Trigonal LaMnNbO6 from first principles

This crystal was modelled from LaMnSbO6 (P312; itself a constructed crystal) by replacing Sb by Nb.

Method
HSE06: hybrid DFT (our DFT code), gave the structure
r2SCAN: meta-GGA DFT (our DFT code), relaxed for itself
PET-OMat-S: machine-learned potential, relaxed for itself
r2SCAN+rVV10: meta-GGA DFT (our DFT code), relaxed for itself

Computing times, on virtual CPUs of a shared AMD EPYC server
Method | k-points | One run
HSE06 (our DFT code) | 6×6×5 | 93 s on 4 CPUs
r2SCAN (our DFT code) | 6×6×5 | 87 s on 1 CPU
r2SCAN+rVV10 (our DFT code) | 6×6×5 | 50 s on 1 CPU
MS0 (VASP) | 6×6×5 | not given
PET-OMat-S | n/a | under 1 s on 1 CPU
PBEsol+DMFT (w2dynamics) | 10×10×8 | not given
One run is the wall time to compute the 9-atom cell from scratch, at fixed geometry with those k-points, plus any analysis of its bands, orbitals and charges, which differs between methods. DMFT's k-points and times are for primitive cells, which can have fewer atoms, and one run covers its bands and all the iterations of its loop.

The formation energy's elemental references include antiferromagnetic fcc Mn. Bulk LaMnNbO6 was computed with parallel spins. At its relaxed geometry under PBEsol, the lower of two antiparallel starts ends within 15 meV per magnetic atom, so the true order is left open.

Structure
The crystal is trigonal (P312). Its primitive cell in extended XYZ format, in Å:
9
Lattice="2.5544 0 4.4243 -5.1087 0 0 0 -5.1885 0" pbc="T T T"
O -1.915 -1.522 0.051
O -1.641 -1.522 2.74
O -4.107 -1.522 1.633
O -3.468 -3.666 2.74
O -1.002 -3.666 1.633
O -3.193 -3.666 0.051
Mn -2.554 -2.594 1.475
Nb 0 -2.594 2.95
La 0 0 0

La has 6 O at 2.45 Å; Mn has 6 O at 1.89 Å; Nb has 6 O at 1.97 Å.

Stability
At 0 K, HSE06 finds no imaginary vibration at the zone centre.

Properties
Property | HSE06 | r2SCAN | PET-OMat-S | r2SCAN+rVV10
Band gap (eV) | 4.01 | 2.64 | n/a | 2.64
Formation energy (eV/atom) | −2.718 | −2.935 | n/a | −2.979
Spin moment per atom (μB) | 0.33 | 0.33 | n/a | 0.33
Volume per atom (Å³) | 13.03 | 13.13 | 13.56 | 13.01
Bulk modulus (GPa) | n/a | n/a | 136 | n/a
Harmonic-mean electron mass (m_e) | n/a | 3.787 | n/a | 3.648
Harmonic-mean hole mass (m_e) | n/a | 1.96 | n/a | 1.92

Dynamical mean-field theory (PBEsol+DMFT in w2dynamics; U = 6.8 eV and J = 0.76 eV on Mn d; a static U of 8 eV on O p; no 4f states) describes the paramagnet at 600 K. Such results depend on U and J, and a gap is typically 0.6 eV off. The paramagnet is an insulator, whose states are 74% Mn d just below the gap and 69% just above. It has a gap of about 2.2 eV and unscreened d moments of up to 2.9 μB.